Relaxed structures from a DFT study of an O vacancy near the interface of monoclinic HfO2(001) on amorphous SiO2

They can include metastable forms and reference structures, such as a clean host or a free molecule. Learned potentials proposed many of the starting structures, and made any amorphous part.

A periodic cell (Hf50O177Si39, charge +1, net moment 1 μB), relaxed in HSE06:
266
Lattice="11.4649 0 0 0.1224 11.5557 0 0 0 26.6217" pbc="T T T"
O 10.486 1.833 0.115
O 0.528 4.082 0.054
O 2.878 8.653 0.086
O 7.953 8.841 0.115
O 3.446 11.331 0.097
O 1.189 6.742 0.223
O 6.158 4.161 0.318
O 2.783 2.304 0.524
O 9.638 5.295 0.528
O 0.59 9.31 0.512
O 7.45 0.272 0.631
O 5.469 7.056 0.716
Hf 5.686 11.411 0.682
Hf 3.566 6.798 0.918
Hf 10.002 9.016 0.971
Hf 0.781 2.236 1.218
Hf 7.762 4.491 1.25
Hf 9.124 0.781 1.411
Hf 4.718 3.206 1.385
Hf 2.398 10.105 1.544
Hf 0.132 5.587 1.578
Hf 6.828 7.999 1.671
O 1.187 0.318 1.786
O 8.301 2.681 1.836
O 3.627 4.932 1.772
O 5.896 9.756 1.935
O 10.629 7.353 2.013
O 5.466 1.47 2.378
O 10.123 10.692 2.413
O 0.909 3.779 2.545
O 7.744 6.175 2.465
O 3.279 8.364 2.567
O 10.816 1.748 2.743
O 8.617 8.666 2.739
O 6.307 4.034 2.833
O 1.655 6.271 2.846
O 3.862 10.966 2.769
O 3.533 2.866 3.22
O 10.321 5.111 3.229
O 8.117 0.533 3.307
O 1.246 9.743 3.276
O 5.855 7.564 3.462
Hf 0.206 0.002 3.651
Hf 7.152 2.299 3.67
Hf 2.622 4.632 3.696
Hf 9.501 6.961 3.702
Hf 4.829 9.345 3.74
Hf 3.95 1.064 4.009
Hf 1.765 7.937 4.125
Hf 8.659 10.281 4.117
Hf 10.868 3.353 4.154
Hf 6.311 5.701 4.169
O 1.934 0.8 4.408
O 8.861 3.027 4.51
O 4.329 5.38 4.51
O 11.221 7.571 4.573
O 6.651 9.935 4.569
O 5.871 1.284 5.042
O 1.31 3.643 5.105
O 8.216 5.913 5.121
O 10.528 10.551 5.053
O 3.642 8.255 5.161
O 11.16 1.461 5.341
O 4.356 10.743 5.328
O 6.604 3.766 5.385
O 2.073 6.085 5.427
O 8.941 8.37 5.397
O 3.611 2.061 5.892
O 1.37 8.979 5.925
O 10.501 4.38 5.96
O 5.968 6.67 6.042
O 8.267 11.252 5.974
Hf 6.247 11.093 6.235
Hf 1.603 1.744 6.283
Hf 8.49 4.029 6.337
Hf 10.857 8.62 6.346
Hf 3.93 6.37 6.379
Hf 9.914 0.413 6.72
Hf 5.308 2.791 6.734
Hf 3.11 9.651 6.736
Hf 0.776 5.066 6.791
Hf 7.755 7.272 6.787
O 8.969 2.221 7.127
O 2.184 11.454 7.051
O 4.392 4.564 7.168
O 11.316 6.861 7.244
O 10.892 10.271 7.648
O 6.207 1.093 7.662
O 1.659 3.36 7.712
O 8.586 5.644 7.761
O 4.022 7.965 7.772
O 0.119 1.283 7.941
O 4.966 10.449 7.866
O 7.036 3.636 7.997
O 2.454 5.924 8.047
O 9.339 8.191 8.023
O 8.858 0.096 8.532
O 4.273 2.435 8.542
O 2.039 9.304 8.51
O 11.165 4.71 8.622
O 6.694 7.056 8.651
Hf 7.925 1.876 8.908
Hf 1.102 11.114 8.877
Hf 3.322 4.216 8.989
Hf 5.638 8.759 9.001
Hf 10.242 6.511 9.078
Hf 4.719 0.597 9.282
Hf 0.168 2.894 9.377
Hf 9.388 9.83 9.354
Hf 7.1 5.204 9.452
Hf 2.486 7.551 9.47
O 7.375 9.573 9.636
O 2.734 0.237 9.656
O 9.647 2.444 9.864
O 5.101 4.893 9.87
O 0.535 7.099 9.93
O 6.596 0.839 10.248
O 11.271 10.135 10.198
O 2.028 3.179 10.307
O 8.967 5.377 10.391
O 4.437 7.728 10.4
O 0.483 0.986 10.536
O 7.344 3.291 10.532
O 5.122 10.226 10.509
O 2.844 5.599 10.649
O 9.702 7.918 10.717
O 4.332 1.614 11.049
O 2.121 8.823 11.119
O 8.973 10.926 11.129
O 11.258 3.862 11.253
Hf 2.331 1.206 11.523
O 6.719 6.1 11.508
Hf 9.225 3.618 11.595
Hf 7.058 10.466 11.579
Hf 4.713 5.897 11.658
Hf 0.119 8.241 11.724
Hf 6.137 2.196 11.801
Hf 10.763 11.525 11.827
Hf 3.859 9.462 11.925
Hf 1.554 4.585 12.049
O 7.482 8.735 12.29
O 3.035 11.14 12.343
Hf 8.411 7.026 12.384
O 5.01 3.849 12.498
O 1.466 6.856 12.581
O 11.006 9.828 12.704
O 9.638 1.645 12.783
O 2.549 2.878 12.843
O 7.215 0.663 12.864
O 7.62 3.061 13.041
O 4.011 7.681 12.996
O 0.7 0.64 13.133
O 9.339 4.947 13.082
O 5.47 10.505 13.078
O 10.485 7.061 13.166
O 3.283 5.371 13.289
O 4.787 1.589 13.586
Si 8.255 1.693 13.646
Si 3.999 3.093 13.554
Si 2.717 6.868 13.603
O 0.457 4.764 13.652
Si 10.577 5.576 13.942
Si 5.045 0.045 14.236
O 1.607 9.816 14.257
O 8.074 6.959 14.35
Si 0.839 11.28 14.46
O 10.798 11.025 15.05
O 3.89 3.488 15.067
O 2.306 7.406 15.069
O 3.936 11.035 15.068
O 8.207 1.672 15.265
O 6.148 0.254 15.377
O 10.399 5.378 15.536
Si 1.615 8.801 15.538
O 8.97 9.121 15.549
O 1.534 0.411 15.695
Si 8.233 7.677 15.772
O 11.534 8.652 15.951
Si 10.358 9.782 16.009
Si 6.897 1.387 16.237
Si 2.912 11.127 16.299
O 6.009 2.742 16.427
O 6.775 7.866 16.412
Si 4.613 3.58 16.498
O 2.455 9.604 16.675
O 4.772 5.159 16.765
O 9.039 6.899 16.97
Si 10.258 5.848 17.077
O 3.548 2.971 17.532
O 10.241 10.336 17.501
O 3.424 0.331 17.556
O 0.162 6.557 17.56
O 4.581 7.707 17.649
O 7.205 0.776 17.696
Si 6.087 8.316 17.786
Si 4.205 6.149 17.923
O 6.321 9.902 17.877
O 2.627 5.997 18.12
O 10.016 4.686 18.219
Si 3.085 1.69 18.38
O 1.511 1.701 18.697
Si 7.036 11.082 18.719
Si 1.207 6.367 18.771
Si 10.069 10.591 19.073
O 4.984 5.656 19.247
O 6.661 7.688 19.179
O 8.474 10.693 19.369
O 10.746 0.378 19.451
O 1.332 7.717 19.628
O 3.98 1.717 19.704
Si 10.716 4.38 19.685
O 0.656 5.183 19.718
Si 0.393 1.469 19.851
O 10.754 9.386 19.914
O 5.957 11.386 19.877
O 11.03 2.836 19.985
Si 6.146 6.428 20.048
O 7.383 5.447 20.323
Si 0.729 8.917 20.494
O 1.823 10.122 20.461
Si 4.824 0.778 20.697
O 9.797 4.859 20.93
O 1.192 1 21.203
O 5.837 1.707 21.53
O 5.464 6.82 21.475
Si 8.331 5.007 21.552
Si 2.2 11.235 21.588
O 3.806 11.538 21.565
O 5.233 4.192 21.992
O 0.543 8.48 22.049
O 7.755 3.589 22.151
Si 6.256 2.997 22.377
Si 5.036 5.699 22.557
O 8.295 6.184 22.692
O 1.71 10.607 23.025
O 3.542 5.812 23.097
Si 0.743 9.33 23.405
O 6.065 2.478 23.912
O 5.995 5.846 23.853
Si 7.394 6.604 23.985
O 10.775 9.804 23.966
O 10.134 0.693 24.341
O 7.125 8.168 24.26
O 11.222 2.983 24.424
O 1.71 4.657 24.362
Si 3.218 5.163 24.549
O 8.277 10.416 24.509
O 3.532 1.434 24.595
O 1.332 8.403 24.595
O 10.717 5.501 24.764
Si 9.807 10.761 24.807
Si 4.812 2.43 24.902
O 4.143 3.887 24.95
Si 0.331 4.352 25.063
Si 11.086 1.612 25.214
O 8.147 6.026 25.306
Si 7.279 9.408 25.299
O 1.127 1.095 25.695
O 3.44 6.214 25.698
O 5.948 10.183 25.744
Si 9.684 6.207 25.775
Si 2.767 1.104 25.984
O 10.149 7.709 26.024
Si 1.38 8.217 26.189
O 5.208 1.83 26.379
O 9.968 10.764 26.43

A periodic cell (Hf50O177Si39), relaxed in HSE06:
266
Lattice="11.4649 0 0 0.1224 11.5557 0 0 0 26.6217" pbc="T T T"
O 10.501 1.828 0.115
O 0.531 4.081 0.058
O 2.879 8.648 0.092
O 7.948 8.837 0.112
O 3.46 11.329 0.105
O 1.184 6.74 0.217
O 6.161 4.159 0.316
O 2.785 2.303 0.517
O 9.637 5.296 0.524
O 0.592 9.311 0.518
O 7.461 0.264 0.622
O 5.454 7.045 0.741
Hf 5.695 11.411 0.692
Hf 3.55 6.789 0.947
Hf 10.002 9.016 0.98
Hf 0.788 2.233 1.228
Hf 7.763 4.487 1.255
Hf 9.126 0.789 1.417
Hf 4.729 3.197 1.395
Hf 0.13 5.588 1.587
Hf 2.41 10.1 1.56
Hf 6.822 7.997 1.679
O 1.201 0.318 1.788
O 8.314 2.683 1.823
O 3.625 4.912 1.768
O 5.881 9.75 1.921
O 10.629 7.353 2.01
O 5.469 1.45 2.362
O 10.128 10.691 2.405
O 0.909 3.777 2.547
O 7.742 6.173 2.459
O 3.284 8.358 2.57
O 10.823 1.745 2.744
O 8.618 8.668 2.731
O 6.306 4.021 2.831
O 1.672 6.268 2.83
O 3.859 10.956 2.8
O 3.542 2.852 3.227
O 10.323 5.115 3.226
O 8.133 0.547 3.298
O 1.246 9.737 3.273
O 5.872 7.571 3.478
Hf 0.217 0.002 3.658
Hf 7.147 2.293 3.695
Hf 2.624 4.619 3.7
Hf 9.491 6.966 3.714
Hf 4.838 9.342 3.761
Hf 3.977 1.056 4.038
Hf 1.765 7.931 4.131
Hf 8.667 10.293 4.114
Hf 10.859 3.355 4.161
Hf 6.318 5.692 4.178
O 1.94 0.784 4.419
O 8.857 3.038 4.513
O 4.324 5.385 4.492
O 6.664 9.971 4.525
O 11.22 7.562 4.572
O 5.86 1.334 5.03
O 10.541 10.559 5.048
O 1.307 3.639 5.104
O 8.215 5.931 5.107
O 3.634 8.247 5.157
O 11.157 1.469 5.339
O 6.608 3.79 5.391
O 2.068 6.077 5.418
O 8.947 8.391 5.389
O 4.393 10.715 5.366
O 3.596 2.052 5.902
O 1.364 8.975 5.92
O 10.498 4.392 5.955
O 5.959 6.63 6.047
O 8.279 11.271 5.956
Hf 1.599 1.736 6.286
Hf 8.481 4.069 6.345
Hf 10.853 8.621 6.348
Hf 6.296 10.909 6.334
Hf 3.93 6.356 6.379
Hf 9.907 0.426 6.715
Hf 5.324 2.744 6.714
Hf 3.108 9.645 6.743
Hf 0.775 5.065 6.79
Hf 7.69 7.376 6.803
O 2.158 11.445 7.049
O 8.97 2.242 7.128
O 4.376 4.535 7.143
O 11.322 6.86 7.241
O 10.88 10.281 7.642
O 6.211 1.044 7.658
O 1.651 3.354 7.713
O 8.56 5.668 7.77
O 3.989 7.953 7.771
O 0.111 1.286 7.946
O 4.855 10.487 7.92
O 7.024 3.628 7.991
O 2.45 5.909 8.041
O 9.356 8.194 8.03
O 8.846 0.101 8.528
O 4.283 2.426 8.534
O 2.013 9.301 8.507
O 11.151 4.706 8.615
O 6.68 7.058 8.668
Hf 7.913 1.88 8.898
Hf 5.671 8.798 8.941
Hf 1.093 11.11 8.875
Hf 3.329 4.203 8.971
Hf 10.233 6.513 9.067
Hf 4.713 0.593 9.285
Hf 9.37 9.838 9.345
Hf 0.161 2.894 9.372
Hf 7.103 5.213 9.431
Hf 2.492 7.55 9.455
O 2.716 0.249 9.662
O 7.381 9.558 9.7
O 9.639 2.443 9.867
O 5.098 4.9 9.854
O 0.529 7.098 9.924
O 11.252 10.133 10.195
O 6.592 0.848 10.253
O 2.022 3.176 10.303
O 8.964 5.38 10.394
O 4.42 7.728 10.393
O 0.471 0.988 10.542
O 7.338 3.298 10.528
O 5.131 10.24 10.515
O 2.835 5.593 10.634
O 9.692 7.913 10.725
O 4.322 1.623 11.059
O 2.109 8.837 11.104
O 8.966 10.943 11.134
O 11.254 3.869 11.251
Hf 2.324 1.209 11.52
O 6.716 6.118 11.506
Hf 9.218 3.626 11.584
Hf 4.709 5.926 11.623
Hf 7.055 10.463 11.596
Hf 0.114 8.249 11.707
Hf 6.131 2.204 11.791
Hf 10.753 11.529 11.823
Hf 3.85 9.468 11.898
Hf 1.555 4.59 12.03
O 7.51 8.753 12.348
O 3.024 11.143 12.347
Hf 8.41 7.031 12.377
O 5.009 3.858 12.487
O 1.463 6.87 12.568
O 11.013 9.835 12.704
O 9.633 1.647 12.79
O 2.542 2.888 12.842
O 7.202 0.672 12.874
O 7.615 3.07 13.037
O 4.004 7.706 12.996
O 0.686 0.649 13.146
O 9.346 4.945 13.082
O 5.457 10.507 13.087
O 10.483 7.069 13.171
O 3.285 5.388 13.269
Si 3.996 3.108 13.54
O 4.78 1.601 13.593
Si 8.247 1.703 13.64
O 0.469 4.778 13.648
Si 2.715 6.88 13.586
Si 10.584 5.58 13.932
Si 5.031 0.055 14.231
O 1.598 9.82 14.264
O 8.07 6.935 14.357
Si 0.82 11.278 14.46
O 3.893 3.513 15.054
O 2.3 7.404 15.061
O 10.781 11.015 15.057
O 3.919 11.06 15.072
O 8.195 1.681 15.263
O 6.133 0.254 15.382
O 10.405 5.374 15.531
Si 1.612 8.797 15.532
O 8.964 9.103 15.562
O 1.505 0.403 15.711
Si 8.226 7.657 15.77
O 11.533 8.644 15.957
Si 10.352 9.768 16.011
Si 6.888 1.389 16.23
Si 2.893 11.126 16.298
O 5.998 2.743 16.434
O 6.769 7.854 16.419
Si 4.604 3.583 16.487
O 2.454 9.597 16.673
O 4.769 5.159 16.777
O 9.026 6.878 16.975
Si 10.253 5.837 17.069
O 3.531 2.967 17.512
O 10.235 10.317 17.507
O 3.4 0.323 17.566
O 0.149 6.554 17.566
O 7.203 0.778 17.691
O 4.574 7.709 17.655
Si 6.083 8.315 17.786
Si 4.197 6.151 17.927
O 6.32 9.9 17.876
O 2.618 5.999 18.122
O 10.017 4.67 18.213
Si 3.073 1.693 18.372
O 1.5 1.717 18.699
Si 7.033 11.086 18.712
Si 1.197 6.365 18.771
Si 10.064 10.588 19.074
O 6.651 7.692 19.185
O 4.968 5.664 19.257
O 10.742 0.378 19.443
O 8.468 10.698 19.371
O 1.32 7.715 19.628
O 3.973 1.729 19.693
Si 10.709 4.377 19.682
O 0.651 5.177 19.719
Si 0.385 1.47 19.85
O 10.747 9.391 19.928
O 5.951 11.395 19.867
O 11.017 2.833 19.996
Si 6.135 6.433 20.054
O 7.372 5.449 20.319
Si 0.726 8.917 20.499
O 1.82 10.121 20.456
Si 4.819 0.789 20.685
O 9.787 4.864 20.921
O 1.185 0.997 21.2
O 5.83 1.72 21.516
Si 8.322 5.013 21.549
O 5.46 6.827 21.482
Si 2.198 11.234 21.584
O 3.802 11.545 21.552
O 5.226 4.201 21.993
O 7.748 3.595 22.146
O 0.552 8.476 22.052
Si 6.248 3.003 22.376
Si 5.033 5.706 22.567
O 8.29 6.194 22.681
O 1.716 10.605 23.02
O 3.541 5.827 23.108
Si 0.748 9.33 23.41
O 6.062 2.474 23.904
O 6.001 5.847 23.853
Si 7.397 6.612 23.984
O 10.777 9.808 23.951
O 10.141 0.693 24.34
O 7.123 8.174 24.254
O 11.237 2.976 24.427
O 1.71 4.664 24.363
O 8.283 10.412 24.502
O 3.536 1.428 24.596
Si 3.217 5.168 24.56
O 1.336 8.41 24.6
O 10.717 5.494 24.762
Si 9.811 10.76 24.806
Si 4.812 2.429 24.904
O 4.144 3.887 24.929
Si 0.334 4.35 25.07
Si 11.099 1.604 25.218
O 8.154 6.03 25.295
Si 7.28 9.413 25.301
O 1.137 1.074 25.685
O 3.443 6.21 25.713
O 5.951 10.193 25.732
Si 9.69 6.21 25.776
Si 2.773 1.096 25.99
O 10.151 7.714 26.015
Si 1.381 8.219 26.198
O 5.215 1.833 26.375
O 9.977 10.756 26.423

A periodic cell (Hf50O177Si39, charge -1, net moment 1 μB), relaxed in HSE06:
266
Lattice="11.4649 0 0 0.1224 11.5557 0 0 0 26.6217" pbc="T T T"
O 10.507 1.825 0.113
O 0.529 4.081 0.059
O 2.876 8.645 0.096
O 7.946 8.832 0.117
O 3.46 11.325 0.089
O 1.174 6.737 0.206
O 6.168 4.161 0.311
O 2.781 2.302 0.506
O 9.639 5.301 0.521
O 0.588 9.312 0.517
O 7.454 0.254 0.636
Hf 5.682 11.404 0.728
O 5.449 7.037 0.768
Hf 3.544 6.791 0.974
Hf 10.001 9.018 0.988
Hf 0.79 2.232 1.233
Hf 7.765 4.489 1.259
Hf 9.12 0.792 1.421
Hf 4.736 3.199 1.402
Hf 0.135 5.59 1.595
Hf 2.422 10.102 1.565
Hf 6.823 7.994 1.7
O 1.205 0.319 1.776
O 8.323 2.688 1.812
O 3.627 4.906 1.76
O 5.884 9.738 1.926
O 10.632 7.353 2.005
O 5.481 1.45 2.358
O 10.131 10.692 2.397
O 0.912 3.777 2.546
O 7.75 6.169 2.463
O 3.297 8.362 2.574
O 10.827 1.746 2.74
O 8.626 8.667 2.732
O 6.308 4.018 2.828
O 1.691 6.271 2.814
O 3.885 10.965 2.761
O 3.548 2.856 3.219
O 10.332 5.119 3.228
O 8.153 0.564 3.3
O 1.255 9.742 3.266
O 5.895 7.574 3.507
Hf 0.223 0.004 3.657
Hf 7.148 2.295 3.704
Hf 2.627 4.612 3.702
Hf 9.495 6.97 3.723
Hf 4.852 9.345 3.799
Hf 3.988 1.045 4.041
Hf 1.778 7.938 4.138
Hf 8.675 10.302 4.123
Hf 10.861 3.353 4.165
Hf 6.324 5.686 4.19
O 1.937 0.799 4.403
O 8.859 3.049 4.51
O 4.328 5.379 4.483
O 6.678 10.01 4.484
O 11.229 7.56 4.566
O 5.86 1.365 5.024
O 10.566 10.556 5.041
O 1.306 3.636 5.101
O 8.226 5.936 5.105
O 3.64 8.207 5.154
O 11.154 1.471 5.335
O 4.337 10.79 5.315
O 6.615 3.796 5.393
O 2.068 6.063 5.41
O 8.958 8.397 5.388
O 3.591 2.063 5.897
O 1.386 8.966 5.919
O 10.499 4.392 5.954
O 8.298 11.253 5.953
O 5.965 6.592 6.059
Hf 1.604 1.722 6.285
Hf 8.482 4.078 6.347
Hf 10.88 8.622 6.346
Hf 6.283 10.824 6.349
Hf 3.932 6.348 6.379
Hf 9.901 0.422 6.707
Hf 5.326 2.727 6.708
Hf 3.185 9.642 6.731
Hf 0.781 5.058 6.786
Hf 7.679 7.406 6.804
O 2.162 11.441 7.042
O 8.967 2.245 7.126
O 4.372 4.523 7.14
O 11.327 6.851 7.236
O 10.879 10.281 7.633
O 6.201 1.037 7.67
O 1.649 3.346 7.712
O 8.556 5.676 7.768
O 3.98 7.918 7.795
O 0.112 1.282 7.944
O 7.023 3.631 7.989
O 2.44 5.896 8.038
O 9.372 8.184 8.039
O 4.793 10.508 7.957
O 8.848 0.104 8.531
O 4.276 2.424 8.533
O 2.015 9.292 8.495
O 11.146 4.697 8.611
O 6.676 7.065 8.661
Hf 7.902 1.875 8.888
Hf 5.681 8.816 8.911
Hf 1.104 11.093 8.855
Hf 3.328 4.197 8.961
Hf 10.237 6.508 9.06
Hf 4.725 0.594 9.283
Hf 9.35 9.84 9.331
Hf 0.159 2.883 9.363
Hf 7.104 5.218 9.415
Hf 2.496 7.553 9.438
O 2.716 0.249 9.668
O 5.099 4.908 9.848
O 7.392 9.503 9.769
O 9.635 2.44 9.868
O 0.528 7.098 9.919
O 11.238 10.124 10.184
O 6.6 0.843 10.264
O 2.017 3.173 10.302
O 8.959 5.371 10.386
O 4.417 7.731 10.402
O 0.47 0.984 10.538
O 7.33 3.301 10.523
O 5.143 10.243 10.521
O 2.834 5.588 10.63
O 9.691 7.893 10.744
O 4.324 1.63 11.065
O 2.104 8.847 11.095
O 8.963 10.948 11.137
O 11.254 3.87 11.249
Hf 2.326 1.207 11.508
O 6.718 6.136 11.507
Hf 9.217 3.63 11.569
Hf 4.71 5.94 11.605
Hf 7.061 10.448 11.613
Hf 0.112 8.253 11.694
Hf 6.134 2.204 11.786
Hf 10.752 11.528 11.807
Hf 3.845 9.472 11.883
Hf 1.556 4.589 12.015
Hf 8.416 7.034 12.38
O 7.543 8.765 12.417
O 3.026 11.149 12.356
O 5.014 3.86 12.485
O 1.462 6.878 12.559
O 11.026 9.842 12.703
O 9.636 1.643 12.793
O 2.541 2.891 12.839
O 7.198 0.673 12.885
O 7.62 3.074 13.034
O 3.997 7.727 13.004
O 0.678 0.65 13.146
O 9.357 4.946 13.076
O 5.454 10.502 13.095
O 10.487 7.078 13.191
O 3.29 5.398 13.26
Si 3.997 3.111 13.528
O 4.778 1.604 13.6
Si 8.249 1.705 13.635
O 0.481 4.785 13.648
Si 2.713 6.886 13.575
Si 10.591 5.582 13.928
Si 5.025 0.056 14.228
O 1.595 9.815 14.266
O 8.071 6.907 14.372
Si 0.807 11.27 14.449
O 3.892 3.522 15.045
O 2.293 7.397 15.059
O 10.771 11.004 15.058
O 3.914 11.069 15.078
O 8.191 1.686 15.262
O 6.124 0.253 15.386
O 10.41 5.364 15.531
Si 1.61 8.79 15.529
O 8.961 9.088 15.576
O 1.487 0.393 15.711
Si 8.224 7.639 15.774
O 11.533 8.637 15.965
Si 10.349 9.758 16.011
Si 6.884 1.39 16.222
Si 2.88 11.122 16.293
O 5.993 2.743 16.437
O 6.77 7.844 16.43
Si 4.598 3.583 16.478
O 2.453 9.59 16.672
O 4.763 5.157 16.782
O 9.023 6.862 16.985
Si 10.253 5.825 17.065
O 3.521 2.964 17.5
O 10.234 10.312 17.51
O 3.378 0.317 17.569
O 0.146 6.546 17.57
O 7.203 0.781 17.687
O 4.57 7.709 17.659
Si 6.08 8.315 17.79
Si 4.193 6.151 17.929
O 6.317 9.901 17.877
O 2.615 5.998 18.13
O 10.019 4.659 18.213
Si 3.063 1.694 18.364
O 1.491 1.73 18.7
Si 7.03 11.091 18.706
Si 1.192 6.364 18.775
Si 10.061 10.589 19.072
O 6.641 7.7 19.195
O 4.965 5.666 19.26
O 10.738 0.381 19.44
O 8.465 10.702 19.37
O 1.312 7.716 19.63
O 3.967 1.734 19.684
Si 10.704 4.376 19.686
O 0.647 5.177 19.726
Si 0.381 1.472 19.852
O 10.743 9.396 19.934
O 5.95 11.404 19.863
O 11.011 2.834 20.009
Si 6.127 6.438 20.061
O 7.366 5.456 20.32
Si 0.722 8.919 20.502
O 1.818 10.121 20.453
Si 4.815 0.798 20.679
O 9.779 4.869 20.92
O 1.183 0.996 21.197
O 5.824 1.733 21.508
O 5.449 6.831 21.486
O 3.8 11.548 21.543
Si 8.315 5.023 21.552
Si 2.197 11.235 21.583
O 5.219 4.208 21.995
O 7.74 3.603 22.146
O 0.553 8.478 22.054
Si 6.239 3.011 22.38
Si 5.027 5.711 22.578
O 8.285 6.208 22.677
O 1.717 10.605 23.016
O 3.538 5.838 23.121
Si 0.745 9.334 23.414
O 6.059 2.474 23.902
O 6.006 5.849 23.854
O 10.771 9.817 23.938
Si 7.398 6.622 23.99
O 10.134 0.696 24.338
O 7.114 8.18 24.26
O 11.238 2.977 24.427
O 1.712 4.664 24.368
O 8.278 10.41 24.503
O 3.537 1.435 24.59
Si 3.216 5.175 24.576
O 1.335 8.417 24.602
O 10.718 5.495 24.759
Si 9.806 10.762 24.807
Si 4.812 2.432 24.911
O 4.151 3.893 24.921
Si 0.334 4.351 25.075
Si 11.1 1.603 25.218
O 8.161 6.032 25.288
Si 7.274 9.418 25.317
O 1.138 1.063 25.663
O 3.444 6.213 25.727
O 5.946 10.197 25.744
Si 9.695 6.216 25.778
Si 2.771 1.094 25.983
O 10.149 7.722 26.006
Si 1.378 8.22 26.203
O 5.214 1.835 26.377
O 9.976 10.755 26.418
